Relaxed structures from a DFT study of the etch step (*O)Si(CH3)3 + HF(g) + NH3(g) → *OH + NH3(g) + SiF(CH3)3(g) (HF breaking the last Si-O back bond, with NH3 as the proton's relay) on α-cristobalite SiO2(101) with 2.4 OSiMe3 and 2.4 OH per nm²

They can include metastable forms and reference structures, such as a clean host or a free molecule. Learned potentials proposed many of the starting structures, and made any amorphous part.

A slab (C12FH52NO64Si36), relaxed in r2SCAN+rVV10 with the first 40 atoms held:
166
Lattice="12.8567 0 0 -2.0524 12.6918 0 0 0 27.5" pbc="T T F"
H 7.08 2.814 6
H 3.353 5.987 6
H -0.375 9.16 6
H 8.755 12.333 6
H 1.73 0.184 6.474
H 10.859 3.357 6.474
H 7.132 6.53 6.474
H 3.405 9.703 6.474
O 5.86 1.102 7.332
O 2.133 4.275 7.332
O 11.262 7.448 7.332
O 7.535 10.621 7.332
Si 6.589 2.542 7.355
Si 2.862 5.715 7.355
Si -0.866 8.888 7.355
Si 8.264 12.061 7.355
Si 2.254 0.295 7.843
O 9.267 0.518 7.773
Si 11.383 3.467 7.843
O 5.539 3.691 7.773
Si 7.656 6.64 7.843
O 1.812 6.864 7.773
Si 3.929 9.813 7.843
O 10.941 10.037 7.773
O 0 2.816 7.898
O 9.129 5.989 7.898
O 5.402 9.162 7.898
O 1.675 12.335 7.898
Si 5.232 0.017 8.345
O 2.383 1.84 8.29
Si 1.505 3.19 8.345
O 11.512 5.013 8.29
Si 10.634 6.363 8.345
O 7.785 8.186 8.29
Si 6.907 9.536 8.345
O 4.058 11.358 8.29
O 7.806 2.577 8.414
O 4.078 5.75 8.414
O 0.351 8.923 8.414
O 9.481 12.096 8.414
Si 9.105 1.72 8.843
Si 5.376 4.892 8.844
Si 1.647 8.069 8.834
O 10.409 2.674 8.865
O 6.681 5.844 8.866
O 2.956 9.017 8.865
Si 10.778 11.234 8.851
O -0.773 12.189 8.866
O 5.277 0.663 9.83
O 10.672 6.992 9.833
O 6.945 10.15 9.843
O 1.515 3.797 9.855
O 8.913 1.111 10.321
O 5.167 4.294 10.327
O 1.419 7.48 10.315
O 10.595 10.618 10.333
O 2.168 11.375 11.158
Si 4.877 0.156 11.304
O 0.508 1.89 11.321
O 9.693 5.042 11.274
Si 10.305 6.538 11.337
O 5.974 8.169 11.254
Si 6.561 9.673 11.337
Si 1.148 3.367 11.376
O 7.403 3.798 11.649
O 3.676 6.944 11.561
O 11.121 0.575 11.705
Si 2.18 7.512 11.733
O -0.074 10.075 11.75
Si 9.615 1.139 11.777
Si 5.881 4.301 11.775
Si -1.586 10.655 11.802
O 3.758 1.111 11.979
O 0.092 4.388 12.049
O 9.19 7.532 11.953
O 5.427 10.642 11.96
Si 5.122 7.204 12.236
Si 1.433 10.403 12.224
O 6.154 0.169 12.283
Si 12.589 0.88 12.322
O 2.483 3.394 12.294
Si 8.878 4.056 12.27
O 11.618 6.622 12.267
O 2.249 9.017 12.338
O 7.84 9.75 12.311
O 9.634 2.639 12.374
O 5.881 5.79 12.415
O -1.508 12.165 12.367
O 8.755 0.174 12.738
O 5.069 3.293 12.739
O 1.369 6.585 12.758
O 10.407 9.732 12.806
Si 5.35 11.997 12.847
Si 3.682 2.474 12.853
Si -0.019 5.763 12.891
Si 9.053 8.852 12.887
O 4.981 7.837 13.722
O 1.468 11.104 13.701
H 1.507 12.068 13.702
O 12.559 1.56 13.779
O 8.814 4.668 13.77
H 4.677 8.746 13.803
H 8.451 5.552 13.878
H 0.093 8.667 14.33
O 3.436 2.034 14.393
O 8.758 8.382 14.385
O 5.126 11.61 14.388
H 12.217 1.004 14.511
O -0.248 5.563 14.471
H 7.778 1.938 14.674
H 6.026 1.772 14.798
H 3.949 5.119 14.831
H 11.293 8.403 14.875
H -0.189 11.306 15.084
C -0.519 8.34 15.175
H 1.942 0.23 15.288
C 6.965 1.606 15.326
H 0.984 3.727 15.325
H 2.43 7.015 15.296
H 5.347 4.179 15.357
H 6.349 9.823 15.523
C 4.322 4.458 15.617
F 9.93 12.467 15.61
Si 0.011 6.638 15.719
N -0.521 12.071 15.666
H -1.894 12.235 15.656
Si 3.297 2.916 15.814
H 7.265 5.983 15.849
Si 5.185 12.513 15.794
H 5.764 8.204 15.906
Si 8.226 8.248 15.95
H 7.657 12.498 15.881
H -0.357 9.048 15.993
C 1.489 3.189 16.128
H 9.01 5.857 16.077
H 0.969 2.233 16.244
H 6.988 2.257 16.204
C 1.814 6.772 16.164
C 6.517 8.951 16.156
C 8.126 6.432 16.354
H 2.875 11.84 16.37
H 4.356 5.037 16.543
H 2.209 5.866 16.619
H -0.147 11.933 16.598
C 6.849 12.398 16.608
H 9.557 10.186 16.692
H 1.933 7.584 16.889
C 3.851 11.76 16.854
H 10.83 6.085 17.031
H 4.069 10.696 16.983
H 1.347 3.745 17.059
H 10.392 8.677 17.103
C 9.418 9.162 17.051
H 5.024 1.717 17.16
C 3.957 1.916 17.237
C -0.951 6.028 17.187
H 6.366 9.254 17.195
H 7.009 11.469 17.153
H 9.012 0.531 17.318
H 3.446 0.959 17.359
H -0.704 4.986 17.401
H 7.967 6.298 17.428
H 3.786 12.214 17.844
H -0.71 6.62 18.074
H 9.016 9.215 18.066
H 3.79 2.486 18.156

A slab (C12FH52NO64Si36), relaxed in r2SCAN+rVV10 with the first 40 atoms held:
166
Lattice="12.8567 0 0 -2.0524 12.6918 0 0 0 27.5" pbc="T T F"
H 7.08 2.814 6
H 3.353 5.987 6
H -0.375 9.16 6
H 8.755 12.333 6
H 1.73 0.184 6.474
H 10.859 3.357 6.474
H 7.132 6.53 6.474
H 3.405 9.703 6.474
O 5.86 1.102 7.332
O 2.133 4.275 7.332
O 11.262 7.448 7.332
O 7.535 10.621 7.332
Si 6.589 2.542 7.355
Si 2.862 5.715 7.355
Si -0.866 8.888 7.355
Si 8.264 12.061 7.355
Si 2.254 0.295 7.843
O 9.267 0.518 7.773
Si 11.383 3.467 7.843
O 5.539 3.691 7.773
Si 7.656 6.64 7.843
O 1.812 6.864 7.773
Si 3.929 9.813 7.843
O 10.941 10.037 7.773
O 0 2.816 7.898
O 9.129 5.989 7.898
O 5.402 9.162 7.898
O 1.675 12.335 7.898
Si 5.232 0.017 8.345
O 2.383 1.84 8.29
Si 1.505 3.19 8.345
O 11.512 5.013 8.29
Si 10.634 6.363 8.345
O 7.785 8.186 8.29
Si 6.907 9.536 8.345
O 4.058 11.358 8.29
O 7.806 2.577 8.414
O 4.078 5.75 8.414
O 0.351 8.923 8.414
O 9.481 12.096 8.414
Si 9.103 1.723 8.838
Si 5.377 4.891 8.85
Si 1.648 8.069 8.84
Si 10.776 11.235 8.849
O 10.412 2.669 8.865
O 6.681 5.844 8.866
O 2.956 9.017 8.865
O -0.774 12.189 8.866
O 5.283 0.634 9.838
O 10.694 7.002 9.823
O 1.515 3.798 9.852
O 6.941 10.143 9.851
O 8.878 1.138 10.321
O 5.183 4.293 10.337
O 1.429 7.495 10.328
O 10.565 10.63 10.33
O 9.612 5.057 11.19
Si 4.871 0.178 11.327
O 0.514 1.855 11.294
Si 10.247 6.543 11.303
O 5.885 8.227 11.277
O 2.171 11.389 11.258
Si 1.124 3.351 11.356
Si 6.541 9.703 11.356
O 11.094 0.605 11.644
O 7.373 3.777 11.748
O 3.631 6.955 11.672
O -0.095 10.104 11.716
Si 9.595 1.183 11.764
Si 5.859 4.324 11.807
Si 2.129 7.522 11.78
Si -1.621 10.628 11.8
O 3.747 1.182 11.91
O 9.127 7.549 11.865
O 0.018 4.341 12.003
O 5.441 10.722 11.969
O 6.141 0.23 12.313
Si 12.556 0.855 12.273
O 2.422 3.412 12.313
Si 8.876 4.089 12.262
O 11.53 6.573 12.281
Si 5.101 7.234 12.285
O 7.808 9.735 12.347
Si 1.381 10.421 12.288
O 9.679 2.689 12.355
O 5.886 5.829 12.403
O 2.172 9.016 12.413
O -1.579 12.137 12.399
O 1.279 6.563 12.749
O 8.742 0.262 12.76
Si 3.641 2.496 12.848
O 4.999 3.366 12.783
O 10.416 9.642 12.769
Si -0.091 5.714 12.86
Si 9.025 8.818 12.886
Si 5.348 12.066 12.87
O 8.925 4.737 13.747
O 12.505 1.453 13.788
O 5.033 7.835 13.79
O 1.316 11.091 13.776
H 1.274 12.053 13.827
H 12.114 2.322 13.922
H 8.591 5.632 13.873
H 4.755 8.749 13.909
O 8.768 8.169 14.33
O 3.365 1.981 14.35
O -0.309 5.4 14.423
O 5.142 11.703 14.42
H 0.062 8.487 14.462
H 7.511 2.121 14.652
F 8.993 10.965 14.755
H 5.823 1.697 14.929
H 11.213 8.248 14.857
H -0.79 11.146 14.989
H 9.932 11.21 15.021
H -1.5 12.627 15.054
H 3.833 4.96 15.155
C -0.63 8.145 15.237
H 6.599 9.986 15.272
C 6.818 1.672 15.371
H 0.9 3.621 15.381
H 6.806 6.089 15.448
N -1.544 11.677 15.414
H 9.765 0.489 15.53
H 2.256 6.809 15.556
H 5.218 3.997 15.662
Si -0.177 6.411 15.746
Si 5.326 12.637 15.795
Si 3.157 2.674 15.855
C 4.177 4.23 15.892
Si 8.126 8.13 15.862
H 5.717 8.649 16.033
H 0.798 2.015 16.104
C 1.342 2.962 16.129
H 8.375 5.626 16.126
H -0.517 8.818 16.092
C 6.64 9.228 16.052
C 7.58 6.372 16.168
C 9.149 0.096 16.342
H 6.821 2.314 16.256
C 1.578 6.504 16.357
H -1.381 11.706 16.413
H 10.529 5.644 16.7
H 3.249 11.673 16.72
H 7.549 11.851 16.661
H 1.944 5.569 16.775
H 4.149 4.716 16.871
H 9.71 9.684 16.924
H 3.258 0.473 16.97
C 11.567 5.663 17.035
H 6.697 9.745 17.012
C 3.71 1.453 17.143
H 1.178 3.408 17.113
H 1.637 7.265 17.141
H 10.287 8.022 17.128
C 9.402 8.654 17.115
C 4.274 11.791 17.076
H 9.19 0.808 17.173
H 4.79 1.322 17.172
H 11.87 4.63 17.223
H 7.124 6.311 17.161
H 4.671 10.794 17.273
H 11.61 6.204 17.982
H 4.247 12.336 18.022
H 3.386 1.794 18.13
H 8.949 8.616 18.109

A slab (C12FH52NO64Si36), relaxed in r2SCAN+rVV10 with the first 40 atoms held:
166
Lattice="12.8567 0 0 -2.0524 12.6918 0 0 0 27.5" pbc="T T F"
H 7.08 2.814 6
H 3.353 5.987 6
H -0.375 9.16 6
H 8.755 12.333 6
H 1.73 0.184 6.474
H 10.859 3.357 6.474
H 7.132 6.53 6.474
H 3.405 9.703 6.474
O 5.86 1.102 7.332
O 2.133 4.275 7.332
O 11.262 7.448 7.332
O 7.535 10.621 7.332
Si 6.589 2.542 7.355
Si 2.862 5.715 7.355
Si -0.866 8.888 7.355
Si 8.264 12.061 7.355
Si 2.254 0.295 7.843
O 9.267 0.518 7.773
Si 11.383 3.467 7.843
O 5.539 3.691 7.773
Si 7.656 6.64 7.843
O 1.812 6.864 7.773
Si 3.929 9.813 7.843
O 10.941 10.037 7.773
O 0 2.816 7.898
O 9.129 5.989 7.898
O 5.402 9.162 7.898
O 1.675 12.335 7.898
Si 5.232 0.017 8.345
O 2.383 1.84 8.29
Si 1.505 3.19 8.345
O 11.512 5.013 8.29
Si 10.634 6.363 8.345
O 7.785 8.186 8.29
Si 6.907 9.536 8.345
O 4.058 11.358 8.29
O 7.806 2.577 8.414
O 4.078 5.75 8.414
O 0.351 8.923 8.414
O 9.481 12.096 8.414
Si 9.104 1.723 8.831
Si 5.378 4.892 8.847
Si 1.647 8.066 8.837
O 10.409 2.673 8.866
O 6.681 5.848 8.866
O 2.956 9.013 8.866
Si 10.783 11.236 8.85
O -0.776 12.197 8.865
O 5.26 0.631 9.838
O 1.534 3.819 9.84
O 10.644 7.003 9.838
O 6.923 10.161 9.844
O 8.892 1.109 10.302
O 5.21 4.288 10.335
O 1.417 7.441 10.302
O 10.633 10.621 10.337
O 9.632 5.056 11.228
O 5.856 8.233 11.238
Si 4.855 0.193 11.343
O 0.514 1.892 11.263
Si 1.144 3.377 11.344
Si 10.264 6.539 11.338
Si 6.496 9.712 11.337
O 2.16 11.409 11.291
O 11.134 0.559 11.617
O 3.644 6.856 11.607
Si 9.636 1.139 11.728
Si 2.162 7.491 11.73
O 7.401 3.764 11.768
Si 5.89 4.331 11.801
O -0.052 10.08 11.824
Si -1.551 10.663 11.809
O 3.768 1.238 11.919
O 0.039 4.377 11.977
O 9.159 7.521 12.007
O 5.412 10.718 11.985
Si 12.588 0.875 12.25
Si 5.088 7.213 12.234
O 6.17 0.274 12.278
O 9.736 2.65 12.299
O 2.433 3.444 12.309
Si 8.915 4.038 12.265
O 11.568 6.597 12.281
O 2.306 8.999 12.273
O 7.785 9.732 12.308
O 5.952 5.852 12.368
Si 1.462 10.391 12.355
O -1.507 12.182 12.368
O 8.782 0.219 12.724
O 5.013 3.421 12.797
O 1.307 6.597 12.761
O 10.382 9.755 12.78
Si 3.657 2.54 12.862
Si -0.052 5.733 12.859
Si 9.029 8.883 12.868
Si 5.342 12.088 12.853
O 4.979 7.833 13.733
O 12.509 1.479 13.758
O 9.004 4.618 13.776
H 4.461 8.639 13.834
O 1.557 10.929 13.848
H 12.105 2.343 13.879
H 8.407 5.331 14.017
O 3.384 2.096 14.384
H 7.508 2.209 14.44
O -0.275 5.378 14.411
H 0.789 11.371 14.37
O 5.156 11.786 14.418
O 8.813 8.588 14.454
H 6.778 6.177 14.692
H -0.109 8.488 14.652
H 1.607 0.33 14.82
H 11.051 8.039 14.831
H 5.864 1.804 14.932
H 3.684 5.124 15.071
H 6.221 9.819 15.132
H 9.643 9.994 15.123
H -1.268 11.653 15.15
N -0.35 12.086 15.198
H 9.838 0.722 15.252
C 6.904 1.807 15.259
C -0.839 8.032 15.328
H 0.868 3.595 15.461
H 5.138 4.252 15.552
C 7.274 6.382 15.644
F 9.867 10.784 15.588
Si 7.499 0.101 15.72
C 4.095 4.44 15.817
Si -0.296 6.316 15.79
H 2.106 6.881 15.791
Si 7.914 8.121 15.799
Si 3.19 2.815 15.869
H 8.033 5.627 15.857
C 6.521 9.314 16.049
C 9.32 0.234 16.082
H 7.004 2.502 16.098
H 0.882 1.985 16.178
C 1.366 2.965 16.199
H -0.908 8.677 16.209
H -0.122 12.178 16.181
H 7.767 11.974 16.256
H 6.498 6.264 16.405
H 5.641 8.802 16.446
H 10.411 5.332 16.507
C 1.402 6.493 16.531
H 4.078 4.953 16.782
H 6.817 10.081 16.766
H 3.461 11.875 16.844
C 11.41 5.414 16.942
H 1.807 5.569 16.936
H 9.466 0.857 16.97
H 3.641 0.676 17.051
H 11.779 4.397 17.097
C 4.494 12.062 17.142
C 3.917 1.723 17.189
H 5.004 1.77 17.217
H 1.191 3.394 17.189
H 9.915 7.561 17.172
H 1.35 7.223 17.344
C 9.043 8.204 17.273
H 9.385 9.222 17.464
H 4.926 11.112 17.457
H 11.326 5.893 17.919
H 6.535 0.037 18.007
H 3.542 2.036 18.168
H 8.484 7.867 18.151

A slab (C12FH52NO64Si36), relaxed in r2SCAN+rVV10 with the first 40 atoms held:
166
Lattice="12.8567 0 0 -2.0524 12.6918 0 0 0 27.5" pbc="T T F"
H 7.08 2.814 6
H 3.353 5.987 6
H -0.375 9.16 6
H 8.755 12.333 6
H 1.73 0.184 6.474
H 10.859 3.357 6.474
H 7.132 6.53 6.474
H 3.405 9.703 6.474
O 5.86 1.102 7.332
O 2.133 4.275 7.332
O 11.262 7.448 7.332
O 7.535 10.621 7.332
Si 6.589 2.542 7.355
Si 2.862 5.715 7.355
Si -0.866 8.888 7.355
Si 8.264 12.061 7.355
Si 2.254 0.295 7.843
O 9.267 0.518 7.773
Si 11.383 3.467 7.843
O 5.539 3.691 7.773
Si 7.656 6.64 7.843
O 1.812 6.864 7.773
Si 3.929 9.813 7.843
O 10.941 10.037 7.773
O 0 2.816 7.898
O 9.129 5.989 7.898
O 5.402 9.162 7.898
O 1.675 12.335 7.898
Si 5.232 0.017 8.345
O 2.383 1.84 8.29
Si 1.505 3.19 8.345
O 11.512 5.013 8.29
Si 10.634 6.363 8.345
O 7.785 8.186 8.29
Si 6.907 9.536 8.345
O 4.058 11.358 8.29
O 7.806 2.577 8.414
O 4.078 5.75 8.414
O 0.351 8.923 8.414
O 9.481 12.096 8.414
Si 9.103 1.723 8.84
Si 5.377 4.891 8.845
Si 1.649 8.067 8.843
Si 10.777 11.237 8.848
O 10.411 2.67 8.865
O 6.68 5.846 8.866
O 2.956 9.017 8.865
O -0.773 12.188 8.866
O 5.272 0.646 9.832
O 1.54 3.799 9.846
O 10.694 6.989 9.834
O 6.914 10.148 9.849
O 8.879 1.144 10.325
O 5.184 4.278 10.324
O 1.449 7.484 10.332
O 10.561 10.644 10.334
O 9.628 5.048 11.222
O 2.182 11.398 11.247
Si 4.866 0.192 11.325
O 0.516 1.872 11.294
Si 1.143 3.36 11.349
Si 10.273 6.527 11.321
O 5.923 8.228 11.326
Si 6.531 9.724 11.362
O 11.103 0.6 11.627
O 7.389 3.746 11.719
O 3.646 6.965 11.711
O -0.091 10.131 11.693
Si 9.606 1.178 11.764
Si 5.877 4.304 11.783
Si 2.139 7.529 11.791
Si -1.607 10.669 11.796
O 3.743 1.188 11.92
O 0.037 4.373 11.949
O 9.15 7.534 11.898
O 5.444 10.733 12
O 6.157 0.259 12.285
Si 12.555 0.881 12.281
O 2.431 3.422 12.317
Si 8.873 4.073 12.275
O 11.546 6.574 12.31
Si 5.125 7.213 12.301
O 7.84 9.778 12.307
Si 1.384 10.435 12.278
O 9.684 2.678 12.376
O 5.939 5.818 12.352
O 2.169 9.03 12.399
O -1.565 12.169 12.403
O 8.763 0.245 12.763
O 5.013 3.366 12.764
O 1.289 6.582 12.774
Si 9.045 8.844 12.841
O 10.413 9.702 12.779
Si 3.649 2.505 12.86
Si -0.064 5.703 12.866
Si 5.338 12.09 12.877
O 12.444 1.475 13.784
O 8.872 4.724 13.762
O 4.939 7.819 13.79
O 1.336 11.094 13.764
H 12.069 2.352 13.909
H 8.558 5.629 13.862
H 0.981 11.985 13.85
O 8.743 8.332 14.34
O 3.395 2.023 14.372
H 7.486 2.187 14.417
O -0.27 5.29 14.401
H 5.686 7.984 14.372
O 5.107 11.794 14.443
H -0.011 8.291 14.671
H 5.807 1.866 14.846
H 11.116 8.014 14.84
H 3.225 8.641 14.826
H 3.419 5.094 14.856
H 9.223 11.339 15.065
C 6.83 1.835 15.218
H 4.956 4.378 15.344
H 6.26 9.912 15.255
H 3.662 10.13 15.258
H 0.75 3.432 15.423
C -0.785 7.916 15.35
H 9.776 0.533 15.451
C 3.909 4.503 15.635
N 3.123 9.325 15.568
H 2.155 9.626 15.572
H 10.61 10.374 15.561
Si 7.349 0.133 15.759
Si 3.127 2.822 15.823
Si -0.379 6.16 15.826
Si 8.546 9.07 15.834
C 9.576 10.621 15.809
H 0.928 1.777 16.004
H 6.921 2.552 16.038
C 1.295 2.799 16.122
H 2.029 6.671 16.137
C 6.728 9.354 16.068
H 6.196 8.408 16.226
H -0.788 8.57 16.225
C 9.127 0.257 16.285
H 10.242 5.204 16.278
H 3.885 5.087 16.556
C 1.228 6.252 16.748
H 7.456 12.032 16.729
C 11.196 5.238 16.806
H 9.573 11.125 16.778
H 3.212 12.022 16.829
H 11.539 4.208 16.931
H 3.674 8.729 16.854
H 9.208 1.048 17.037
H 6.544 9.911 16.99
H 1.06 3.124 17.138
H 1.572 5.298 17.143
H 8.619 6.926 17.058
C 4.262 12.093 17.116
H 4.989 1.843 17.176
C 3.904 1.886 17.225
C 9.07 7.913 17.186
H 3.522 0.865 17.288
H 10.147 7.787 17.268
H 4.6 11.088 17.379
H 1.101 6.929 17.597
F 4.089 8.312 17.663
H 11.03 5.656 17.8
H 6.365 0.013 18.02
H 8.702 8.31 18.137
H 3.634 2.388 18.159

A slab (C9H40O64Si35), relaxed in r2SCAN+rVV10 with the first 40 atoms held:
148
Lattice="12.8567 0 0 -2.0524 12.6918 0 0 0 27.5" pbc="T T F"
H 7.08 2.814 6
H 3.353 5.987 6
H -0.375 9.16 6
H 8.755 12.333 6
H 1.73 0.184 6.474
H 10.859 3.357 6.474
H 7.132 6.53 6.474
H 3.405 9.703 6.474
O 5.86 1.102 7.332
O 2.133 4.275 7.332
O 11.262 7.448 7.332
O 7.535 10.621 7.332
Si 6.589 2.542 7.355
Si 2.862 5.715 7.355
Si -0.866 8.888 7.355
Si 8.264 12.061 7.355
Si 2.254 0.295 7.843
O 9.267 0.518 7.773
Si 11.383 3.467 7.843
O 5.539 3.691 7.773
Si 7.656 6.64 7.843
O 1.812 6.864 7.773
Si 3.929 9.813 7.843
O 10.941 10.037 7.773
O 0 2.816 7.898
O 9.129 5.989 7.898
O 5.402 9.162 7.898
O 1.675 12.335 7.898
Si 5.232 0.017 8.345
O 2.383 1.84 8.29
Si 1.505 3.19 8.345
O 11.512 5.013 8.29
Si 10.634 6.363 8.345
O 7.785 8.186 8.29
Si 6.907 9.536 8.345
O 4.058 11.358 8.29
O 7.806 2.577 8.414
O 4.078 5.75 8.414
O 0.351 8.923 8.414
O 9.481 12.096 8.414
Si 9.103 1.723 8.842
Si 1.651 8.068 8.849
O 10.41 2.672 8.865
Si 5.376 4.893 8.85
O 6.682 5.845 8.865
O 2.955 9.021 8.864
Si 10.775 11.236 8.858
O -0.774 12.187 8.865
O 5.3 0.614 9.843
O 1.521 3.795 9.846
O 10.699 6.979 9.831
O 6.922 10.18 9.823
O 8.869 1.163 10.332
O 5.159 4.333 10.348
O 1.466 7.503 10.348
O 10.54 10.676 10.357
O 5.573 8.437 11.244
Si 4.667 0.333 11.297
O 0.192 2.065 11.311
Si 0.946 3.498 11.325
O 9.302 5.267 11.258
Si 10.081 6.685 11.287
Si 6.318 9.877 11.282
O 1.806 11.624 11.261
O 3.652 1.541 11.629
O 9.034 7.867 11.623
O -0.096 4.659 11.744
O 5.269 11.026 11.704
Si 9.438 1.312 11.834
O 10.902 0.645 11.918
Si 5.725 4.467 11.858
Si 1.994 7.671 11.867
Si 11.088 10.786 11.878
O 7.2 3.825 11.951
O 3.473 7.043 12.033
O -0.288 10.154 11.952
O 9.575 2.851 12.317
O 5.85 6.019 12.318
O 2.098 9.217 12.33
O 5.812 0.311 12.441
Si 12.409 1.018 12.375
O 2.142 3.518 12.413
Si 8.717 4.221 12.353
O 11.246 6.687 12.403
Si 5.012 7.396 12.354
O 7.516 9.892 12.363
Si 1.221 10.576 12.355
O -1.666 12.325 12.372
O 8.423 0.523 12.803
Si 3.461 2.657 12.783
O 4.729 3.665 12.842
Si -0.282 5.854 12.822
O 0.983 6.863 12.824
Si 8.803 8.997 12.757
Si 5.113 12.198 12.816
O 10.106 9.944 12.858
O 5.264 8.027 13.844
O 12.472 1.615 13.88
O 8.839 4.83 13.852
O 1.325 11.191 13.85
H 12.192 2.523 14.034
H 8.669 5.767 13.994
H 4.845 8.873 14.042
H 1.144 12.128 13.98
O 3.284 1.882 14.178
O 8.48 8.243 14.17
O -0.44 5.234 14.297
O 5.038 11.551 14.289
H 7.535 8.195 14.367
H 8.092 12.033 14.639
H -0.781 8.273 14.986
H 10.499 7.541 15.283
H 7.873 10.422 15.33
H 8.062 1.608 15.385
C 7.676 11.484 15.487
H 1.792 6.8 15.723
C 11.521 7.611 15.657
Si 5.866 11.851 15.712
Si 3.315 2.074 15.829
H 1.157 3.251 15.81
H 5.47 3.299 15.832
H 4.109 4.415 15.786
Si -0.516 5.949 15.807
H 4.767 0.074 15.954
C 7.711 0.949 16.184
H 0.938 1.558 16.228
C 4.467 3.48 16.226
H 6.675 1.207 16.405
C 1.579 2.427 16.389
H 10.361 4.634 16.426
C 1.222 6.197 16.434
H 8.232 11.788 16.378
C 3.908 0.447 16.516
H 1.075 12.376 16.46
H 1.759 5.261 16.589
H 11.482 8.101 16.634
H 5.255 9.66 16.684
H 11.835 3.807 16.941
C 11.351 4.783 16.863
C 5.102 10.706 16.964
H 8.304 1.173 17.074
H 4.027 10.875 17.05
H 4.551 3.633 17.305
H 1.539 2.698 17.446
H 1.209 6.734 17.386
H 4.204 0.54 17.564
H 11.221 5.173 17.875
H 5.547 10.848 17.951

A slab (C9H40O64Si35), relaxed in r2SCAN+rVV10 with the first 40 atoms held:
148
Lattice="12.8567 0 0 -2.0524 12.6918 0 0 0 27.5" pbc="T T F"
H 7.08 2.814 6
H 3.353 5.987 6
H -0.375 9.16 6
H 8.755 12.333 6
H 1.73 0.184 6.474
H 10.859 3.357 6.474
H 7.132 6.53 6.474
H 3.405 9.703 6.474
O 5.86 1.102 7.332
O 2.133 4.275 7.332
O 11.262 7.448 7.332
O 7.535 10.621 7.332
Si 6.589 2.542 7.355
Si 2.862 5.715 7.355
Si -0.866 8.888 7.355
Si 8.264 12.061 7.355
Si 2.254 0.295 7.843
O 9.267 0.518 7.773
Si 11.383 3.467 7.843
O 5.539 3.691 7.773
Si 7.656 6.64 7.843
O 1.812 6.864 7.773
Si 3.929 9.813 7.843
O 10.941 10.037 7.773
O 0 2.816 7.898
O 9.129 5.989 7.898
O 5.402 9.162 7.898
O 1.675 12.335 7.898
Si 5.232 0.017 8.345
O 2.383 1.84 8.29
Si 1.505 3.19 8.345
O 11.512 5.013 8.29
Si 10.634 6.363 8.345
O 7.785 8.186 8.29
Si 6.907 9.536 8.345
O 4.058 11.358 8.29
O 7.806 2.577 8.414
O 4.078 5.75 8.414
O 0.351 8.923 8.414
O 9.481 12.096 8.414
Si 9.103 1.723 8.841
Si 1.652 8.068 8.849
O 10.41 2.672 8.866
Si 5.376 4.893 8.85
O 6.682 5.845 8.865
O 2.956 9.02 8.864
Si 10.775 11.236 8.858
O -0.774 12.187 8.865
O 5.296 0.614 9.843
O 1.521 3.796 9.846
O 10.693 6.976 9.833
O 6.932 10.18 9.821
O 8.865 1.163 10.33
O 5.158 4.336 10.349
O 1.466 7.506 10.351
O 10.543 10.676 10.358
O 5.579 8.431 11.234
Si 4.664 0.332 11.298
O 0.187 2.069 11.308
Si 0.945 3.5 11.325
O 9.303 5.266 11.273
Si 10.078 6.687 11.291
Si 6.318 9.873 11.274
O 1.799 11.624 11.261
O 3.651 1.539 11.638
O 9.033 7.87 11.63
O -0.096 4.663 11.744
O 5.261 11.021 11.676
Si 9.434 1.304 11.832
O 10.9 0.641 11.908
Si 5.723 4.469 11.859
Si 1.994 7.676 11.87
Si 11.086 10.789 11.882
O 7.197 3.825 11.952
O 3.475 7.05 12.035
O -0.291 10.157 11.966
O 9.568 2.843 12.321
O 5.848 6.019 12.323
O 2.095 9.222 12.335
O 5.813 0.304 12.439
Si 12.403 1.02 12.369
O 2.139 3.517 12.414
Si 8.714 4.215 12.36
O 11.249 6.693 12.402
Si 5.015 7.4 12.353
O 7.509 9.895 12.363
Si 1.219 10.581 12.363
O -1.668 12.33 12.37
O 8.424 0.504 12.797
Si 3.46 2.659 12.788
O 4.726 3.668 12.843
Si -0.282 5.858 12.822
O 0.985 6.864 12.827
Si 8.797 9.003 12.761
Si 5.112 12.181 12.799
O 10.098 9.953 12.86
O 5.271 8.042 13.837
O 12.456 1.619 13.875
O 8.834 4.814 13.863
O 1.33 11.202 13.855
H 12.183 2.53 14.024
H 8.663 5.751 14.008
H 4.877 8.904 14.021
H 1.159 12.142 13.983
O 3.286 1.894 14.189
O 8.471 8.254 14.176
O -0.445 5.237 14.296
O 5.042 11.507 14.26
H 7.524 8.206 14.366
H 8.071 11.925 14.689
H -0.792 8.27 14.948
H 10.484 7.559 15.277
H 8.394 1.588 15.418
H 7.8 10.38 15.501
C 11.512 7.624 15.637
C 7.621 11.455 15.567
H 4.017 4.491 15.73
H 1.78 6.782 15.745
Si 5.815 11.881 15.698
H 6.679 1.375 15.763
Si 3.276 2.134 15.836
H 1.095 3.269 15.768
Si -0.538 5.957 15.804
H 5.403 3.415 15.881
C 7.679 1.018 16.016
H 4.784 0.187 16.051
H 0.902 1.574 16.193
C 4.379 3.584 16.222
C 1.523 2.456 16.358
H 10.318 4.663 16.405
H 8.159 11.822 16.445
C 1.192 6.196 16.456
H 1.09 12.449 16.515
C 3.897 0.545 16.578
H 1.716 5.257 16.635
H 11.49 8.129 16.606
H 5.105 9.771 16.761
H 11.779 3.821 16.934
C 11.306 4.802 16.851
C 4.976 10.834 16.985
H 3.904 11.035 17.034
H 7.859 1.256 17.068
H 4.409 3.779 17.296
H 1.463 2.732 17.414
H 1.168 6.75 17.398
H 4.16 0.67 17.632
H 11.171 5.194 17.862
H 5.399 11.012 17.976
